Relaxed structures: I4/mcm CuAl2(101) on P21/c Pt5Se4(001)

4 cells of CuAl2(101) on 3 of Pt5Se4(001), with [1-1-1] along [010]; the film is strained by +4.9% and −4.7% in the plane and +0.3% along its normal. The learned potential PET-MAD placed the film on the substrate, for up to three pairs of terminations. DFT then relaxed up to 6 Å on each side of the interface, with the rest of the substrate held and the rest of the film rigid, and the same atoms of each slab alone.

The interface (56 Al, 28 Cu, 45 Pt and 36 Se atoms), relaxed in r2SCAN+rVV10:
165
Lattice="4.6365 0 0 0 19.8076 0 0 0 43.2" pbc="T T F"
Pt 0.763 4.37 7.614
Se 2.159 6.333 7.617
Pt 0.763 10.973 7.614
Se 2.159 12.936 7.617
Pt 0.763 17.575 7.614
Se 2.159 19.538 7.617
Se 3.998 2.389 7.712
Se 3.998 8.992 7.712
Se 3.998 15.594 7.712
Pt 0.773 1.091 9.262
Pt 2.365 3.248 9.334
Pt 3.806 5.492 9.297
Pt 0.773 7.694 9.262
Pt 2.365 9.85 9.334
Pt 3.806 12.094 9.297
Pt 0.773 14.296 9.262
Pt 2.365 16.453 9.334
Pt 3.806 18.697 9.297
Se 2.468 0.222 10.847
Se 0.612 4.181 10.848
Se 2.468 6.825 10.847
Se 0.612 10.784 10.848
Se 2.468 13.427 10.847
Se 0.612 17.387 10.848
Pt 3.884 2.177 11.173
Pt 3.884 8.779 11.173
Pt 3.884 15.382 11.173
Pt 1.563 5.485 12.859
Pt 1.563 12.088 12.859
Pt 1.563 18.69 12.859
Se 0.176 0.87 13.17
Se 2.943 3.504 13.236
Se 0.176 7.473 13.17
Se 2.943 10.106 13.236
Se 0.176 14.075 13.17
Se 2.943 16.709 13.236
Pt 3.096 6.58 14.731
Pt 3.096 13.183 14.731
Pt 3.096 19.786 14.731
Pt 1.541 2.211 14.777
Pt 0 4.396 14.754
Pt 1.541 8.814 14.777
Pt 0 10.998 14.754
Pt 1.541 15.416 14.777
Pt 0 17.601 14.754
Se 4.46 1.319 16.338
Se 1.693 5.288 16.272
Se 4.46 7.922 16.338
Se 1.693 11.89 16.272
Se 4.46 14.524 16.338
Se 1.693 18.493 16.272
Pt 3.074 3.307 16.649
Pt 3.074 9.909 16.649
Pt 3.074 16.512 16.649
Pt 0.775 0.018 18.34
Pt 0.717 6.649 18.28
Pt 0.778 13.21 18.345
Se 3.977 4.657 18.645
Se 2.11 8.632 18.647
Se 2.126 2.014 18.66
Se 4.058 11.21 18.707
Se 2.167 15.185 18.66
Se 4.042 17.826 18.687
Pt 2.245 5.565 20.118
Pt 3.859 1.126 20.202
Pt 0.727 3.401 20.217
Pt 3.826 7.722 20.162
Pt 2.398 12.098 20.213
Pt 3.892 14.328 20.218
Pt 0.826 16.576 20.23
Pt 2.367 18.725 20.203
Pt 0.814 9.955 20.277
Se 0.617 6.439 21.704
Se 0.715 19.679 21.727
Se 2.406 2.495 21.819
Se 0.764 13.077 21.759
Se 2.534 15.752 21.83
Se 2.592 9.122 21.941
Pt 3.751 4.502 22.057
Pt 4.008 11.121 22.225
Pt 3.976 17.686 22.206
Al 0.902 9.849 23.826
Al 2.151 14.3 23.824
Al 3.468 19.231 24.037
Cu 2.373 3.283 24.138
Al 0.213 4.344 24.132
Al 2.468 5.894 24.059
Cu 4.376 13.31 24.089
Cu 1.121 18.187 24.133
Cu 3.145 8.296 24.207
Al 4.413 16.052 24.334
Al 1.086 1.083 24.477
Al 3.189 11.119 24.608
Al 0.102 6.753 25.556
Al 3.474 1.724 25.749
Al 2.21 16.576 25.734
Al 0.936 11.731 25.812
Cu 4.419 9.333 25.98
Cu 0.967 14.289 25.972
Cu 3.406 4.345 26.075
Cu 2.17 19.191 26.06
Al 2.116 8.622 26.447
Al 3.297 13.515 26.4
Al 1.121 3.563 26.525
Al 4.515 18.443 26.476
Al 0.988 1.096 27.516
Al 2.177 6.11 27.485
Al 3.254 11.047 27.515
Al 4.43 15.956 27.475
Cu 3.298 0.372 27.908
Cu 4.492 5.365 27.884
Cu 0.929 10.283 27.905
Cu 2.11 15.223 27.89
Al 4.407 7.95 28.131
Al 3.264 3.01 28.219
Al 0.911 12.943 28.215
Al 2.09 17.854 28.207
Al 0.985 3.715 29.45
Al 2.144 8.667 29.45
Al 3.303 13.619 29.45
Al 4.462 18.571 29.45
Cu 4.424 1.396 29.734
Cu 0.947 6.348 29.734
Cu 2.106 11.3 29.734
Cu 3.265 16.252 29.734
Al 2.101 0.631 30.133
Al 3.26 5.583 30.133
Al 4.419 10.535 30.133
Al 0.942 15.487 30.133
Al 3.225 3.098 31.206
Al 4.384 8.05 31.206
Al 0.907 13.002 31.206
Al 2.066 17.953 31.206
Cu 0.905 2.39 31.604
Cu 2.064 7.342 31.604
Cu 3.223 12.293 31.604
Cu 4.382 17.245 31.604
Al 4.327 0.054 31.908
Al 0.85 5.006 31.908
Al 2.009 9.958 31.908
Al 3.168 14.91 31.908
Al 2.064 0.805 33.166
Al 3.223 5.757 33.166
Al 4.382 10.709 33.166
Al 0.905 15.661 33.166
Cu 2.082 3.443 33.453
Cu 3.241 8.395 33.453
Cu 4.401 13.347 33.453
Cu 0.923 18.298 33.453
Al 4.41 2.747 33.86
Al 0.933 7.699 33.86
Al 2.092 12.651 33.86
Al 3.251 17.603 33.86
Al 4.399 0.211 34.913
Al 0.922 5.162 34.913
Al 2.081 10.114 34.913
Al 3.24 15.066 34.913
Cu 3.238 4.478 35.405
Cu 4.397 9.43 35.405
Cu 0.92 14.382 35.405
Cu 2.079 19.334 35.405
Al 2.373 2.037 35.605
Al 3.532 6.989 35.605
Al 0.055 11.941 35.605
Al 1.214 16.893 35.605

The strained slab of I4/mcm CuAl2(101) alone (56 Al and 28 Cu atoms), relaxed in r2SCAN+rVV10:
84
Lattice="4.6365 0 0 0 19.8076 0 0 0 25.6" pbc="T T F"
Al 4.495 3.763 6.926
Al 1.015 8.699 6.924
Al 2.174 13.647 6.924
Al 3.334 18.6 6.924
Cu 2.152 3.411 7.226
Cu 3.309 8.362 7.227
Cu 4.468 13.315 7.227
Cu 0.991 18.269 7.227
Al 1.007 1.051 7.493
Al 2.164 5.998 7.491
Al 3.322 10.951 7.493
Al 4.482 15.904 7.494
Al 3.372 1.804 8.742
Al 4.528 6.752 8.742
Al 1.05 11.705 8.743
Al 2.209 16.658 8.744
Cu 3.358 4.453 9.098
Cu 4.517 9.405 9.096
Cu 1.04 14.357 9.096
Cu 2.2 19.309 9.096
Al 1.046 3.724 9.502
Al 2.204 8.676 9.501
Al 3.364 13.627 9.501
Al 4.524 18.579 9.501
Al 0.992 1.223 10.534
Al 2.151 6.176 10.534
Al 3.309 11.127 10.534
Al 4.469 16.079 10.534
Cu 3.31 0.486 10.963
Cu 4.468 5.438 10.964
Cu 0.991 10.389 10.963
Cu 2.15 15.341 10.963
Al 3.27 3.114 11.231
Al 4.429 8.065 11.23
Al 0.952 13.017 11.23
Al 2.112 17.97 11.231
Al 1.01 3.825 12.5
Al 2.169 8.777 12.5
Al 3.328 13.728 12.5
Al 4.487 18.68 12.5
Cu 4.449 1.506 12.784
Cu 0.972 6.458 12.784
Cu 2.131 11.41 12.784
Cu 3.29 16.361 12.784
Al 2.126 0.74 13.183
Al 3.285 5.692 13.183
Al 4.444 10.644 13.183
Al 0.967 15.596 13.183
Al 3.25 3.207 14.256
Al 4.409 8.159 14.256
Al 0.932 13.111 14.256
Al 2.091 18.063 14.256
Cu 0.93 2.499 14.654
Cu 2.089 7.451 14.654
Cu 3.248 12.403 14.654
Cu 4.407 17.355 14.654
Al 4.352 0.164 14.958
Al 0.875 5.116 14.958
Al 2.034 10.068 14.958
Al 3.193 15.02 14.958
Al 2.089 0.915 16.215
Al 3.248 5.867 16.215
Al 4.407 10.818 16.215
Al 0.93 15.77 16.215
Cu 2.107 3.552 16.503
Cu 3.266 8.504 16.503
Cu 4.426 13.456 16.503
Cu 0.948 18.408 16.503
Al 4.435 2.857 16.91
Al 0.958 7.808 16.91
Al 2.117 12.76 16.91
Al 3.276 17.712 16.91
Al 4.424 0.32 17.963
Al 0.946 5.272 17.963
Al 2.106 10.224 17.963
Al 3.265 15.176 17.963
Cu 3.263 4.587 18.455
Cu 4.422 9.539 18.455
Cu 0.945 14.491 18.455
Cu 2.104 19.443 18.455
Al 2.398 2.147 18.655
Al 3.557 7.098 18.655
Al 0.08 12.05 18.655
Al 1.239 17.002 18.655
